Relaxed structures from a DFT study of an O vacancy near the interface of orthorhombic Hf0.5Zr0.5O2(100) on amorphous SiO2

They can include metastable forms and reference structures, such as a clean host or a free molecule. Learned potentials proposed many of the starting structures, and made any amorphous part.

A periodic cell (Hf25O173Si37Zr25, charge +2), relaxed in r2SCAN:
260
Lattice="11.3069 0 0 0.0483 11.343 0 0 0 25.8547" pbc="T T T"
O 11.172 10.25 0.008
O 2.862 5.971 0.144
O 6.732 1.015 0.178
O 4.942 7.618 0.196
O 9.298 1.829 0.292
O 0.332 6.715 0.301
O 7.261 8.787 0.251
O 2.435 10.876 0.36
O 4.848 4.032 0.47
Zr 2.449 1.791 0.936
Zr 9.123 4.053 0.941
Hf 1.086 4.914 0.925
Hf 3.542 9.243 1.018
Zr 11.3 8.561 1.126
Zr 4.645 5.812 1.248
Zr 6.843 10.635 1.265
Hf 10.479 0.564 1.424
Hf 5.932 2.712 1.395
Hf 8.235 7.324 1.371
O 8.81 10.676 1.738
O 4.273 1.511 1.797
O 10.933 3.606 1.83
O 6.601 6.101 1.852
O 1.856 8.386 1.878
O 0.959 1.02 2.449
O 5.361 10.037 2.437
O 2.058 3.343 2.472
O 7.729 3.251 2.469
O 9.939 7.851 2.517
O 8.917 5.538 2.571
O 4.177 7.86 2.617
O 11.056 10.164 2.648
O 3.291 5.504 2.681
O 6.524 0.969 2.781
O 0.74 6.029 2.928
O 7.502 8.59 2.954
O 3.051 10.649 3.028
O 5.338 3.871 3.098
O 9.812 1.54 3.153
Zr 4.629 0.453 3.615
Zr 0.298 2.783 3.605
Zr 7.078 5.035 3.65
Zr 2.448 7.249 3.577
Zr 9.27 9.615 3.657
Hf 5.651 8.528 3.939
Hf 1.292 10.789 3.922
Hf 3.468 3.988 4.031
Hf 10.326 6.227 3.979
Hf 7.978 1.751 4.052
O 3.491 1.886 4.509
O 10.358 4.158 4.539
O 5.831 6.461 4.454
O 1.284 8.699 4.483
O 8.152 11.044 4.547
O 0.537 1.177 5.001
O 9.598 8.011 5.017
O 7.345 3.486 5.137
O 2.782 5.735 5.129
O 5.062 10.286 5.058
O 8.49 5.762 5.186
O 3.959 8.024 5.239
O 10.758 10.251 5.187
O 1.696 3.465 5.274
O 6.226 1.224 5.386
O 6.968 8.758 5.635
O 0.198 6.43 5.72
O 4.711 4.165 5.765
O 2.421 10.998 5.755
O 9.209 1.94 5.904
Zr 0.12 8.526 6.245
Zr 2.315 1.708 6.306
Zr 9.151 4.045 6.301
Zr 4.611 6.285 6.26
Zr 6.868 10.798 6.288
Hf 10.415 0.437 6.431
Hf 8.163 7.375 6.534
Hf 1.427 5.079 6.642
Hf 3.662 9.616 6.591
Hf 5.9 2.804 6.708
O 6.467 6.144 7.082
O 1.968 8.469 7.11
O 8.71 10.74 7.118
O 4.152 1.685 7.216
O 10.975 3.913 7.238
O 0.602 1.228 7.63
O 9.911 7.923 7.607
O 3.211 5.612 7.717
O 5.393 10.2 7.718
O 8.823 5.653 7.797
O 4.329 7.95 7.838
O 11.08 10.175 7.774
O 7.745 3.331 7.861
O 2.085 3.367 7.963
O 6.494 1.102 8.081
O 7.51 8.499 8.226
O 0.818 6.209 8.339
O 3.021 10.832 8.37
O 5.329 3.893 8.48
Zr 6.992 5.232 8.9
Zr 2.554 7.419 8.878
Zr 9.165 9.726 8.894
Zr 4.705 0.576 9.026
Zr 0.363 3 9.015
Hf 10.274 6.393 9.114
Hf 1.167 10.82 9.145
Hf 5.722 8.702 9.251
Hf 3.52 4.056 9.378
O 8.871 0.37 9.579
Hf 7.697 1.995 9.556
O 1.267 8.777 9.642
O 5.737 6.618 9.661
O 10.32 4.349 9.798
O 3.534 1.978 9.997
O 0.518 1.25 10.112
O 9.717 8.121 10.148
O 2.767 5.834 10.283
O 8.448 6.024 10.336
O 10.763 10.318 10.375
O 5.158 10.397 10.419
O 3.918 8.195 10.491
O 1.635 3.58 10.626
O 7.225 3.817 10.567
O 7.43 9.275 10.586
O 6.19 1.407 10.731
O 0.031 6.548 11.005
O 9.163 2.35 11.145
O 4.659 4.327 11.131
O 2.255 10.915 11.12
Zr 0.163 8.661 11.444
Hf 10.085 0.531 11.533
Zr 2.186 1.588 11.55
Zr 9.061 4.376 11.507
Zr 4.458 6.447 11.464
Hf 8.313 7.679 11.65
Hf 1.28 5.333 11.903
Zr 6.664 10.775 11.98
O 6.437 6.708 12.066
Hf 5.899 3.118 12.279
O 1.873 8.251 12.264
Hf 3.333 9.577 12.324
O 8.45 11.329 12.364
O 10.886 4.096 12.513
O 0.307 1.591 12.597
O 9.827 8.323 12.82
O 3.055 5.905 12.893
O 8.8 5.989 12.932
O 10.912 10.468 12.929
O 3.47 1.152 13.005
O 4.591 7.924 13.135
O 7.14 8.844 13.117
O 6.071 1.326 13.275
O 1.892 3.416 13.301
O 7.361 4.071 13.316
O 5.049 10.486 13.299
Si 0.284 2.969 13.423
Si 6.143 7.619 13.436
O 4.529 3.542 13.695
O 0.809 5.99 13.771
Si 4.729 0.642 13.914
Si 10.283 9.408 13.988
Si 7.841 5.434 14.14
O 2.582 10.001 14.115
Si 2.276 6.253 14.361
Si 3.128 3.637 14.466
O 6.672 6.545 14.546
O 10.983 2.778 14.848
O 0.248 8.79 14.751
O 9.118 9.646 15.088
O 2.85 5.021 15.241
O 2.531 7.599 15.179
Si 1.802 9.052 15.156
O 4.661 0.782 15.523
O 2.785 2.468 15.529
O 8.669 5.155 15.479
O 0.296 0.379 15.943
Si 10.999 1.853 16.177
Si 4.001 1.954 16.469
O 9.526 7.454 16.474
O 9.445 1.683 16.566
O 4.966 3.265 16.616
Si 9.159 9.029 16.62
O 1.711 9.653 16.666
Si 9.399 5.871 16.758
O 10.784 5.09 17.055
Si 0.485 10.603 17.134
O 0.507 2.698 17.281
O 7.438 3.15 17.343
O 7.727 9.196 17.403
O 10.379 9.81 17.357
Si 5.988 3.654 17.816
Si 8.658 2.249 17.859
O 3.57 1.497 17.956
Si 11.068 3.873 18.111
O 8.597 5.638 18.118
O 6.056 5.229 18.212
O 0.755 0.071 18.493
O 8.081 0.992 18.671
O 9.711 3.169 18.694
Si 7.041 8.962 18.892
Si 7.319 5.871 19.046
O 5.528 2.786 19.097
O 5.425 9.075 19.169
O 0.698 4.354 19.306
O 7.32 7.444 19.331
Si 4.218 1.891 19.41
O 1.29 6.924 19.678
O 7.748 10.02 19.883
Si 8.428 0.109 19.973
O 0.556 9.402 20.027
Si 0.293 10.978 19.969
O 4.691 0.55 20.148
O 10.045 11.257 20.121
O 7.473 5.095 20.449
Si 1.174 5.456 20.354
O 3.067 8.763 20.449
O 3.277 2.679 20.478
Si 1.531 8.261 20.566
Si 4.676 8.808 20.607
O 2.628 5.131 20.953
O 0.994 0.453 21.125
O 5.078 4.398 21.24
O 7.956 0.936 21.251
O 5.178 7.443 21.334
Si 3.567 3.948 21.476
O 0.164 5.525 21.624
Si 4.692 0.162 21.725
Si 6.588 4.639 21.72
O 5.095 9.941 21.694
O 1.02 7.956 22.085
O 7.214 3.281 22.306
O 3.263 0.384 22.389
Si 7.22 1.682 22.437
Si 1.695 0.642 22.548
O 5.73 1.074 22.564
Si 0.429 6.613 22.797
O 6.507 5.793 22.858
Si 5.456 7.027 22.874
O 3.383 3.705 23.077
O 1.415 2.12 23.157
O 4.081 6.675 23.643
O 10.381 6.714 23.667
O 6.158 8.235 23.723
O 1.214 10.908 23.655
O 8.077 1.382 23.788
O 1.593 6.192 23.83
Si 2.528 2.827 24.132
Si 2.806 6.908 24.638
O 3.33 1.701 24.964
Si 10.184 6.379 25.247
O 2.627 8.434 25.164
Si 5.884 8.653 25.234
Si 1.131 11.078 25.237
Si 7.917 1.857 25.29
O 1.885 3.538 25.502
O 10.686 4.727 25.52
O 7.423 3.355 25.683
O 5.209 10.071 25.652
O 0.599 1.2 25.788
O 8.642 5.83 25.806
O 9.676 7.931 25.832

A periodic cell (Hf25O173Si37Zr25), relaxed in r2SCAN:
260
Lattice="11.3069 0 0 0.0483 11.343 0 0 0 25.8547" pbc="T T T"
O 9.682 7.98 0.002
O 11.183 10.265 0.028
O 6.726 1.058 0.164
O 2.874 5.999 0.166
O 4.946 7.639 0.225
O 9.302 1.873 0.286
O 0.341 6.769 0.315
O 7.263 8.829 0.25
O 4.87 4.103 0.41
O 2.442 10.91 0.371
Zr 9.11 4.111 0.95
Hf 1.091 4.963 0.947
Zr 2.422 1.835 0.952
Hf 3.553 9.289 1.057
Zr 11.292 8.598 1.184
Zr 4.647 5.831 1.299
Zr 6.833 10.681 1.273
Hf 10.465 0.604 1.437
Hf 5.91 2.769 1.368
Hf 8.229 7.385 1.399
O 8.799 10.728 1.736
O 4.253 1.581 1.777
O 10.916 3.67 1.823
O 6.599 6.179 1.86
O 1.86 8.432 1.876
O 7.693 3.308 2.437
O 2.03 3.404 2.438
O 5.322 10.077 2.406
O 0.941 1.079 2.455
O 8.898 5.595 2.585
O 9.915 7.911 2.555
O 6.488 1.014 2.749
O 3.216 5.573 2.67
O 4.162 7.907 2.654
O 11.04 10.224 2.679
O 0.703 6.102 2.935
O 5.294 4.01 3.016
O 7.484 8.666 2.959
O 3.017 10.713 3.025
O 9.788 1.605 3.119
Zr 4.601 0.506 3.624
Zr 0.266 2.85 3.617
Zr 2.424 7.316 3.618
Zr 7.069 5.102 3.667
Zr 9.269 9.682 3.714
Hf 7.948 1.806 4.026
Hf 3.434 4.069 4.027
Hf 10.305 6.278 4.022
Hf 5.649 8.584 3.961
Hf 1.265 10.873 3.973
O 3.489 1.978 4.46
O 10.329 4.217 4.523
O 5.826 6.525 4.467
O 1.254 8.784 4.492
O 8.099 11.092 4.526
O 0.512 1.271 5.022
O 5.062 10.333 5.033
O 7.3 3.542 5.077
O 2.76 5.809 5.132
O 9.571 8.076 5.051
O 1.678 3.552 5.236
O 8.476 5.813 5.234
O 6.182 1.287 5.337
O 3.946 8.08 5.26
O 10.722 10.357 5.253
O 4.689 4.25 5.722
O 0.194 6.511 5.715
O 6.963 8.806 5.669
O 2.459 11.077 5.724
O 9.164 1.996 5.792
Zr 2.295 1.805 6.302
Zr 9.125 4.046 6.347
Zr 4.579 6.349 6.288
Zr 0.086 8.611 6.269
Zr 6.852 10.882 6.295
Hf 10.376 0.598 6.566
Hf 8.129 7.419 6.589
Hf 3.649 9.68 6.611
Hf 5.857 2.874 6.67
Hf 1.385 5.136 6.671
O 6.434 6.23 7.112
O 1.939 8.546 7.122
O 4.14 1.735 7.177
O 10.977 3.98 7.172
O 8.689 10.848 7.159
O 0.762 1.173 7.607
O 9.891 7.96 7.639
O 3.159 5.664 7.713
O 5.394 10.243 7.664
O 7.626 3.419 7.753
O 11.057 10.208 7.809
O 2.018 3.393 7.937
O 8.78 5.691 7.858
O 4.287 7.991 7.868
O 6.528 1.16 7.989
O 0.758 6.28 8.345
O 7.516 8.59 8.318
O 5.24 3.955 8.432
O 3.046 10.844 8.366
Zr 6.938 5.239 8.928
Zr 2.512 7.451 8.891
Zr 9.228 9.776 8.882
Zr 4.739 0.656 8.968
Zr 0.168 2.916 8.965
Hf 1.205 10.852 9.149
Hf 10.211 6.451 9.184
Hf 5.71 8.729 9.292
Hf 7.917 1.966 9.365
Hf 3.423 4.061 9.363
O 1.215 8.794 9.648
O 5.698 6.634 9.688
O 10.301 4.396 9.82
O 3.525 1.987 9.992
O 8.294 11.321 9.955
O 0.608 1.235 10.123
O 9.61 8.187 10.234
O 2.726 5.851 10.274
O 5.153 10.487 10.265
O 7.296 3.732 10.438
O 8.408 6.014 10.411
O 10.72 10.399 10.363
O 3.897 8.232 10.55
O 6.192 1.488 10.649
O 1.612 3.571 10.662
O 7.035 8.99 10.939
O 11.313 6.575 11.026
O 9.197 2.247 11.095
O 4.663 4.326 11.065
O 2.258 10.866 11.124
Zr 2.178 1.583 11.528
Zr 9.049 4.322 11.502
Zr 4.457 6.434 11.465
Zr 0.146 8.694 11.455
Hf 10.021 0.456 11.651
Zr 6.752 10.995 11.695
Hf 8.249 7.6 11.84
Hf 1.237 5.298 11.872
Hf 5.906 3.082 12.137
O 6.395 6.423 12.163
O 1.846 8.256 12.292
Hf 3.368 9.543 12.306
O 10.865 4.026 12.532
O 0.273 1.517 12.627
O 8.485 11.178 12.585
O 3.014 5.838 12.858
O 9.898 8.226 12.892
O 10.987 10.371 12.945
O 3.481 1.022 12.973
O 8.789 5.853 13.006
O 5.18 10.421 13.101
O 6.095 1.304 13.163
O 7.458 3.85 13.247
O 4.624 7.788 13.193
O 1.893 3.311 13.295
Si 0.28 2.906 13.432
O 7.299 8.346 13.529
O 4.535 3.456 13.602
Si 6.119 7.292 13.577
Si 4.799 0.534 13.798
O 0.799 5.891 13.794
Si 10.348 9.325 14.025
Si 7.823 5.198 14.159
O 2.715 9.901 14.17
Si 2.279 6.155 14.345
Si 3.161 3.54 14.409
O 6.503 6.078 14.627
O 0.319 8.758 14.82
O 11.03 2.71 14.887
O 9.217 9.638 15.14
O 2.885 4.916 15.203
O 2.55 7.479 15.202
Si 1.891 8.964 15.178
O 4.757 0.689 15.424
O 2.854 2.371 15.493
O 8.703 5.005 15.496
O 0.366 0.305 15.979
Si 11.062 1.776 16.206
Si 4.096 1.847 16.382
O 9.533 7.373 16.447
O 5.051 3.169 16.547
O 9.51 1.578 16.611
Si 9.229 8.964 16.631
Si 9.421 5.787 16.733
O 1.809 9.575 16.697
O 10.813 5.023 17.059
Si 0.567 10.508 17.149
O 0.547 2.635 17.323
O 7.497 3.092 17.32
O 7.804 9.158 17.433
O 10.472 9.694 17.399
Si 6.037 3.595 17.758
O 3.67 1.407 17.888
Si 8.694 2.18 17.865
Si 11.088 3.818 18.125
O 8.639 5.591 18.118
O 6.096 5.171 18.157
O 0.888 11.332 18.508
O 8.059 0.956 18.691
O 9.733 3.107 18.708
Si 7.085 8.922 18.9
Si 7.341 5.819 19.014
O 5.565 2.755 19.055
O 5.468 9.063 19.181
O 0.677 4.331 19.339
O 7.32 7.39 19.314
Si 4.257 1.853 19.352
O 1.286 6.906 19.692
O 7.794 9.965 19.912
Si 8.446 0.071 19.982
Si 0.32 10.954 19.975
O 4.719 0.534 20.139
O 0.55 9.376 20.09
O 10.072 11.261 20.065
O 3.297 2.66 20.399
O 7.478 5.059 20.427
Si 1.171 5.439 20.373
O 3.088 8.741 20.414
Si 1.554 8.24 20.58
Si 4.696 8.795 20.607
O 2.639 5.102 20.928
O 0.984 0.447 21.141
O 5.087 4.362 21.209
O 7.992 0.881 21.278
O 5.191 7.439 21.348
Si 3.574 3.908 21.435
Si 4.694 0.16 21.719
Si 6.59 4.614 21.7
O 0.187 5.522 21.661
O 5.081 9.935 21.7
O 1.087 7.936 22.107
O 7.227 3.255 22.272
O 3.263 0.409 22.366
Si 7.24 1.659 22.439
Si 1.693 0.652 22.561
O 5.746 1.059 22.554
O 6.508 5.768 22.836
Si 0.46 6.615 22.833
Si 5.466 7.013 22.891
O 3.383 3.67 23.033
O 1.4 2.133 23.149
O 4.092 6.662 23.653
O 10.406 6.766 23.683
O 6.17 8.214 23.745
O 1.228 10.919 23.671
O 8.09 1.39 23.794
O 1.618 6.19 23.863
Si 2.513 2.846 24.132
Si 2.829 6.93 24.667
O 3.311 1.723 24.961
O 2.662 8.462 25.157
Si 7.923 1.896 25.292
Si 10.191 6.435 25.271
Si 5.88 8.668 25.251
Si 1.135 11.097 25.259
O 1.875 3.579 25.486
O 10.684 4.786 25.522
O 7.431 3.399 25.648
O 5.207 10.094 25.632
O 0.59 1.222 25.783
O 8.64 5.889 25.815

A periodic cell (Hf25O173Si37Zr25, charge +1, net moment 1 μB), relaxed in r2SCAN:
260
Lattice="11.3069 0 0 0.0483 11.343 0 0 0 25.8547" pbc="T T T"
O 11.178 10.276 0.017
O 6.728 1.06 0.165
O 2.869 6.002 0.16
O 4.944 7.645 0.211
O 7.262 8.828 0.246
O 9.3 1.873 0.286
O 0.334 6.761 0.307
O 4.865 4.091 0.427
O 2.44 10.91 0.36
Zr 2.436 1.833 0.935
Zr 9.112 4.106 0.939
Hf 1.087 4.953 0.919
Hf 3.551 9.285 1.032
Zr 11.296 8.599 1.154
Zr 4.648 5.838 1.275
Zr 6.836 10.68 1.258
Hf 10.472 0.605 1.424
Hf 5.922 2.764 1.373
Hf 8.233 7.38 1.382
O 8.801 10.726 1.736
O 4.265 1.571 1.778
O 10.92 3.664 1.818
O 6.599 6.171 1.854
O 1.859 8.434 1.873
O 0.95 1.074 2.441
O 7.707 3.305 2.446
O 2.04 3.403 2.439
O 5.338 10.08 2.407
O 9.924 7.906 2.533
O 8.903 5.593 2.577
O 4.169 7.91 2.638
O 3.252 5.567 2.678
O 11.045 10.217 2.663
O 6.509 1.012 2.762
O 0.719 6.094 2.929
O 5.312 3.978 3.041
O 7.492 8.657 2.956
O 3.034 10.706 3.016
O 9.799 1.6 3.125
Zr 4.615 0.505 3.613
Zr 0.278 2.846 3.6
Zr 2.433 7.306 3.594
Zr 7.068 5.099 3.654
Zr 9.265 9.674 3.684
Hf 5.651 8.584 3.947
Hf 1.282 10.853 3.936
Hf 7.965 1.807 4.034
Hf 3.445 4.057 4.027
Hf 10.315 6.28 3.995
O 3.489 1.964 4.467
O 10.34 4.22 4.521
O 5.835 6.526 4.466
O 1.264 8.766 4.486
O 8.14 11.099 4.552
O 0.525 1.249 4.992
O 9.58 8.072 5.034
O 5.066 10.334 5.031
O 7.318 3.545 5.097
O 2.761 5.8 5.133
O 1.681 3.536 5.247
O 8.48 5.819 5.216
O 3.953 8.075 5.249
O 10.738 10.33 5.224
O 6.204 1.283 5.355
O 4.701 4.245 5.73
O 0.186 6.496 5.717
O 6.978 8.821 5.66
O 2.444 11.065 5.722
O 9.197 2.013 5.827
Zr 2.296 1.784 6.291
Zr 9.132 4.085 6.317
Zr 4.585 6.344 6.278
Zr 0.101 8.586 6.254
Zr 6.861 10.877 6.3
Hf 10.404 0.55 6.473
Hf 8.136 7.424 6.569
Hf 3.652 9.67 6.59
Hf 5.879 2.874 6.676
Hf 1.391 5.129 6.662
O 6.443 6.233 7.108
O 1.943 8.537 7.116
O 4.136 1.753 7.169
O 10.961 3.973 7.201
O 8.7 10.918 7.192
O 0.689 1.214 7.598
O 9.89 7.97 7.629
O 3.168 5.66 7.713
O 5.381 10.248 7.659
O 7.68 3.401 7.79
O 8.788 5.705 7.842
O 11.052 10.22 7.791
O 2.03 3.399 7.946
O 4.289 7.993 7.86
O 6.498 1.165 8.013
O 0.766 6.276 8.34
O 7.515 8.617 8.294
O 3.024 10.87 8.342
O 5.273 3.954 8.443
Zr 6.954 5.257 8.924
Zr 2.517 7.452 8.887
Zr 9.22 9.765 8.875
Zr 4.699 0.651 8.955
Zr 0.248 2.972 8.998
Hf 1.191 10.853 9.142
Hf 10.222 6.455 9.176
Hf 5.705 8.739 9.285
Hf 7.802 1.984 9.445
Hf 3.455 4.076 9.365
O 1.214 8.803 9.637
O 5.707 6.642 9.685
O 10.308 4.404 9.82
O 8.298 0.02 9.948
O 3.517 1.997 9.99
O 0.586 1.249 10.103
O 9.614 8.189 10.224
O 2.732 5.858 10.274
O 5.152 10.498 10.264
O 8.418 6.02 10.4
O 10.716 10.406 10.351
O 7.267 3.766 10.482
O 3.901 8.241 10.537
O 1.603 3.584 10.637
O 6.188 1.499 10.67
O 7.059 9.015 10.908
O 11.316 6.587 11.019
O 9.199 2.269 11.067
O 4.649 4.332 11.08
O 2.25 10.878 11.115
Zr 2.173 1.579 11.532
Zr 9.047 4.34 11.507
Zr 4.454 6.448 11.468
Zr 0.143 8.704 11.451
Hf 10.006 0.464 11.639
Zr 6.736 10.977 11.724
Hf 8.252 7.609 11.831
Hf 1.239 5.319 11.88
Hf 5.893 3.112 12.192
O 6.392 6.445 12.159
O 1.847 8.261 12.276
Hf 3.361 9.548 12.311
O 10.868 4.042 12.521
O 0.267 1.533 12.605
O 8.466 11.21 12.585
O 3.017 5.855 12.866
O 9.894 8.238 12.881
O 10.967 10.384 12.932
O 3.475 1.039 12.97
O 8.785 5.871 13.001
O 5.171 10.437 13.109
O 6.079 1.319 13.175
O 4.621 7.815 13.181
O 1.89 3.326 13.286
O 7.454 3.874 13.272
Si 0.276 2.917 13.423
O 7.287 8.395 13.491
O 4.524 3.484 13.629
Si 6.12 7.326 13.568
Si 4.786 0.549 13.813
O 0.794 5.918 13.785
Si 10.34 9.337 14.022
Si 7.828 5.227 14.173
O 2.704 9.917 14.16
Si 3.141 3.556 14.427
Si 2.271 6.175 14.351
O 6.516 6.126 14.626
O 0.318 8.769 14.801
O 11.021 2.719 14.871
O 9.205 9.641 15.131
O 2.855 4.931 15.214
O 2.55 7.502 15.198
Si 1.883 8.984 15.181
O 4.737 0.698 15.433
O 2.84 2.378 15.496
O 8.71 5.026 15.499
O 0.355 0.316 15.961
Si 11.052 1.787 16.194
Si 4.081 1.859 16.396
O 9.535 7.387 16.447
O 9.5 1.593 16.593
O 5.036 3.179 16.555
Si 9.218 8.975 16.631
Si 9.426 5.803 16.744
O 1.797 9.595 16.693
O 10.819 5.04 17.062
Si 0.552 10.529 17.144
O 0.544 2.647 17.303
O 7.488 3.093 17.316
O 7.792 9.163 17.426
O 10.459 9.714 17.388
Si 6.032 3.599 17.765
O 3.656 1.413 17.897
Si 8.691 2.187 17.857
Si 11.09 3.824 18.119
O 8.637 5.598 18.12
O 6.095 5.173 18.165
O 0.813 0.017 18.498
O 8.075 0.952 18.68
O 9.734 3.113 18.696
Si 7.078 8.927 18.897
Si 7.34 5.825 19.02
O 5.562 2.751 19.058
O 5.462 9.064 19.175
O 0.686 4.322 19.333
O 7.319 7.396 19.314
Si 4.253 1.853 19.36
O 1.281 6.903 19.68
O 7.786 9.972 19.907
Si 8.446 0.073 19.979
Si 0.316 10.957 19.968
O 4.716 0.533 20.142
O 0.561 9.38 20.058
O 10.069 11.251 20.092
O 3.296 2.662 20.406
O 7.483 5.064 20.432
Si 1.172 5.436 20.363
O 3.086 8.733 20.41
Si 1.55 8.238 20.564
Si 4.692 8.792 20.6
O 2.638 5.109 20.929
O 0.998 0.445 21.126
O 5.087 4.374 21.2
O 7.983 0.896 21.265
O 5.191 7.434 21.339
Si 3.577 3.917 21.43
O 0.183 5.517 21.65
Si 4.696 0.153 21.721
Si 6.589 4.617 21.7
O 5.077 9.927 21.698
O 1.072 7.939 22.091
O 7.214 3.257 22.282
O 3.268 0.405 22.375
Si 7.235 1.66 22.434
Si 1.698 0.651 22.548
O 5.748 1.047 22.562
O 6.503 5.768 22.841
Si 0.453 6.615 22.815
Si 5.465 7.014 22.881
O 3.392 3.679 23.031
O 1.408 2.131 23.142
O 4.09 6.672 23.65
O 10.399 6.759 23.67
O 6.173 8.217 23.734
O 1.223 10.921 23.66
O 8.091 1.391 23.79
O 1.608 6.195 23.854
Si 2.523 2.845 24.117
Si 2.821 6.93 24.652
O 3.321 1.726 24.956
O 2.648 8.461 25.156
Si 5.883 8.671 25.236
Si 1.134 11.104 25.244
Si 7.922 1.896 25.285
Si 10.187 6.429 25.253
O 1.881 3.576 25.475
O 10.681 4.777 25.51
O 5.21 10.096 25.626
O 7.43 3.397 25.655
O 0.595 1.229 25.777
O 8.64 5.884 25.808
O 9.68 7.977 25.839
